Relaxed surfaces of Mg2SeS (P-4m2)

Miller indices refer to the conventional cell with roughly a = 4.1 Å, c = 5.8 Å. A slab's termination, or an adsorbate's site, needn't be the most stable one. Unless it was free, the lattice is the bulk crystal's, which may come from another functional.

A (112) slab (8 Mg, 4 S and 4 Se atoms), relaxed in r2SCAN+rVV10:
16
Lattice="5.7899 0 0 0 8.1805 0 0 0 20.5606" pbc="T T F"
Se 0 4.127 6.994
S 5.731 8.121 7.178
Mg 4.654 2.002 7.587
Mg 4.508 6.152 7.65
Mg 1.355 8.102 9.129
Mg 1.327 4.144 9.154
Se 2.791 2.043 9.281
S 2.792 6.113 9.351
S 5.687 4.086 11.209
Se 5.686 8.156 11.279
Mg 4.25 2.097 11.432
Mg 4.222 6.055 11.407
Mg 1.613 4.047 12.91
Mg 1.759 0.017 12.974
S 2.836 2.078 13.383
Se 2.895 6.072 13.567

A (112) slab with H added as an adsorbate (1 H, 8 Mg, 4 S and 4 Se atoms, net moment 1 μB), relaxed in r2SCAN+rVV10 with the first 8 atoms held:
17
Lattice="5.7899 0 0 0 8.1805 0 0 0 20.5606" pbc="T T F"
Se 0 4.127 5.744
S 5.731 8.121 5.928
Mg 4.654 2.002 6.337
Mg 4.508 6.152 6.4
Mg 1.327 4.144 7.904
Mg 1.355 8.102 7.879
Se 2.791 2.043 8.031
S 2.792 6.113 8.101
S 5.705 4.105 9.95
Se 5.682 8.178 10.044
Mg 4.235 6.055 10.129
Mg 4.245 2.141 10.18
Mg 1.758 0.098 11.736
Mg 1.522 4.088 11.788
S 2.846 2.147 12.134
Se 2.957 6.171 12.354
H 0.963 5.392 13.052

A (112) slab with H added as an adsorbate (1 H, 8 Mg, 4 S and 4 Se atoms, net moment 1 μB), relaxed in r2SCAN+rVV10 with the first 8 atoms held:
17
Lattice="5.7899 0 0 0 8.1805 0 0 0 20.5606" pbc="T T F"
Se 0 4.127 5.744
S 5.731 8.121 5.928
Mg 4.654 2.002 6.337
Mg 4.508 6.152 6.4
Mg 1.327 4.144 7.904
Mg 1.355 8.102 7.879
Se 2.791 2.043 8.031
S 2.792 6.113 8.101
S 5.658 4.118 9.952
Se 5.749 0.012 10.074
Mg 4.212 2.113 10.215
Mg 4.184 6.103 10.19
H 3.483 8.137 10.34
Mg 1.938 0.063 11.7
Mg 1.555 4.087 11.674
S 2.848 2.185 12.206
Se 2.898 6.052 12.391

A (112) slab with H added as an adsorbate (1 H, 8 Mg, 4 S and 4 Se atoms, net moment 1 μB), relaxed in r2SCAN+rVV10 with the first 8 atoms held:
17
Lattice="5.7899 0 0 0 8.1805 0 0 0 20.5606" pbc="T T F"
Se 0 4.127 5.744
S 5.731 8.121 5.928
Mg 4.654 2.002 6.337
Mg 4.508 6.152 6.4
Mg 1.327 4.144 7.904
Mg 1.355 8.102 7.879
Se 2.791 2.043 8.031
S 2.792 6.113 8.101
S 5.726 4.002 9.974
Se 5.63 8.117 10.024
Mg 4.242 5.952 10.12
Mg 4.169 2.112 10.224
H 3.002 4.453 10.532
Mg 1.617 3.83 11.682
Mg 1.711 8.068 11.69
S 2.833 1.878 12.244
Se 2.887 5.941 12.355

A (112) slab with H added as an adsorbate (1 H, 8 Mg, 4 S and 4 Se atoms, net moment 1 μB), relaxed in r2SCAN+rVV10 with the first 8 atoms held:
17
Lattice="5.7899 0 0 0 8.1805 0 0 0 20.5606" pbc="T T F"
Se 0 4.127 5.744
S 5.731 8.121 5.928
Mg 4.654 2.002 6.337
Mg 4.508 6.152 6.4
Mg 1.327 4.144 7.904
Mg 1.355 8.102 7.879
Se 2.791 2.043 8.031
S 2.792 6.113 8.101
S 5.753 4.121 9.969
Se 5.658 8.128 10.041
Mg 4.369 2.156 10.064
Mg 4.161 5.973 10.172
Mg 1.681 7.978 11.761
S 2.658 2.062 11.877
Mg 1.03 4.152 12.275
Se 2.902 5.959 12.372
H 3.472 2.074 12.955

A (112) slab with H added as an adsorbate (1 H, 8 Mg, 4 S and 4 Se atoms, net moment 1 μB), relaxed in r2SCAN+rVV10 with the first 8 atoms held:
17
Lattice="5.7899 0 0 0 8.1805 0 0 0 20.5606" pbc="T T F"
Se 0 4.127 5.744
S 5.731 8.121 5.928
Mg 4.654 2.002 6.337
Mg 4.508 6.152 6.4
Mg 1.327 4.144 7.904
Mg 1.355 8.102 7.879
Se 2.791 2.043 8.031
S 2.792 6.113 8.101
S 5.699 4.124 9.964
Mg 4.293 2.095 10.136
Mg 4.217 6.073 10.098
Se 5.727 8.132 10.057
Mg 1.278 3.668 11.96
Mg 1.381 0.524 12.121
Se 2.411 6.156 12.097
S 3.103 2.165 12.182
H 3.347 6.02 13.221
